Relaxed surfaces of KTa6Si6N15 (P-62m)

Miller indices refer to the conventional cell with roughly a = 5.1 Å, c = 14.4 Å. A slab's termination, or an adsorbate's site, needn't be the most stable one. Unless it was free, the lattice is the bulk crystal's, which may come from another functional.

A (11-20) slab (5 K, 75 N, 30 Si and 30 Ta atoms, net moment 2.8 μB), relaxed in r2SCAN with the first 41 atoms held:
140
Lattice="8.8296 0 0 0 14.8984 0 0 0 27.458" pbc="T T F"
Ta 0 1.432 12.031
Ta 2.943 1.431 12.031
Ta 5.886 1.431 12.031
K 0 7.449 12.031
Ta 0 13.466 12.031
Ta 2.943 13.467 12.031
Ta 5.886 13.467 12.031
N 1.466 4.964 12.878
N 4.415 4.964 12.887
N 7.364 4.964 12.878
N 1.466 9.934 12.878
N 4.415 9.934 12.887
N 7.364 9.934 12.878
N 0 0 13.73
N 2.943 0 13.731
N 5.886 0 13.731
N 0 2.702 13.732
N 2.942 2.702 13.73
N 5.888 2.702 13.73
Si 0 4.394 13.737
Si 2.938 4.394 13.728
Si 5.892 4.394 13.728
Si 0 10.504 13.737
Si 2.938 10.504 13.728
Si 5.892 10.504 13.728
N 0 12.196 13.732
N 2.942 12.196 13.73
N 5.888 12.196 13.73
Ta 1.472 1.431 14.58
Ta 4.415 1.432 14.58
Ta 7.358 1.431 14.58
K 4.415 7.449 14.58
Ta 1.472 13.467 14.58
Ta 4.415 13.466 14.58
Ta 7.358 13.467 14.58
N 0 4.964 15.436
N 2.949 4.964 15.427
N 5.881 4.964 15.427
N 0 9.934 15.436
N 2.949 9.934 15.427
N 5.881 9.934 15.427
K 4.415 7.449 6.76
N 1.48 5.049 8.008
N 7.349 5.049 8.008
N 4.415 5.067 8.014
N 1.48 9.85 8.008
N 4.415 9.832 8.014
N 7.349 9.85 8.008
N 0 2.701 8.58
N 2.942 2.695 8.576
N 5.888 2.695 8.576
Si 0 4.572 8.585
Si 2.95 4.552 8.602
Si 5.88 4.552 8.602
Si 0 10.326 8.585
Si 2.95 10.346 8.602
Si 5.88 10.346 8.602
N 0 12.197 8.58
N 2.942 12.204 8.576
N 5.888 12.204 8.576
N 0 0 8.886
N 2.946 0 8.892
N 5.883 0 8.892
Ta 1.47 1.557 9.232
Ta 4.415 1.563 9.239
Ta 7.359 1.557 9.232
Ta 1.47 13.342 9.232
Ta 4.415 13.336 9.239
Ta 7.359 13.342 9.232
N 0 4.901 10.423
N 2.942 4.876 10.416
N 5.888 4.876 10.416
N 0 9.997 10.423
N 2.942 10.022 10.416
N 5.888 10.022 10.416
N 1.468 2.611 11.045
N 7.361 2.611 11.045
N 1.468 12.287 11.045
N 7.361 12.287 11.045
N 4.415 2.619 11.051
N 4.415 12.279 11.051
Si 1.475 4.392 11.153
Si 4.415 4.419 11.162
Si 7.355 4.392 11.153
Si 1.475 10.507 11.153
Si 4.415 10.479 11.162
Si 7.355 10.507 11.153
N 1.471 0 11.298
N 4.415 0 11.302
N 7.359 0 11.298
N 1.474 0 16.305
N 4.415 0 16.304
N 7.355 0 16.305
N 1.475 2.689 16.304
N 4.415 2.681 16.289
N 7.354 2.689 16.304
Si 1.482 4.403 16.267
Si 4.415 4.395 16.272
Si 7.348 4.403 16.267
Si 1.482 10.495 16.267
Si 4.415 10.503 16.272
Si 7.348 10.495 16.267
N 1.475 12.21 16.304
N 4.415 12.218 16.289
N 7.354 12.21 16.304
Ta 0 1.439 17.153
Ta 2.943 1.443 17.152
Ta 5.887 1.443 17.152
K 0 7.449 17.195
Ta 0 13.459 17.153
Ta 2.943 13.455 17.152
Ta 5.887 13.455 17.152
N 1.465 4.917 17.934
N 4.415 4.914 17.909
N 7.365 4.917 17.934
N 1.465 9.981 17.934
N 4.415 9.984 17.909
N 7.365 9.981 17.934
Si 0 4.463 18.82
Si 0 10.436 18.82
N 0 0 18.875
N 2.942 0 18.863
N 5.888 0 18.863
Si 2.977 4.579 18.955
Si 5.852 4.579 18.955
Si 2.977 10.319 18.955
Si 5.852 10.319 18.955
N 0 2.736 19.138
N 2.946 2.752 19.113
N 5.884 2.752 19.113
N 2.946 12.146 19.113
N 5.884 12.146 19.113
N 0 12.162 19.138
Ta 1.488 1.405 19.632
Ta 4.415 1.433 19.615
Ta 7.342 1.405 19.632
Ta 1.488 13.493 19.632
Ta 4.415 13.465 19.615
Ta 7.342 13.493 19.632
K 4.415 7.449 20.3
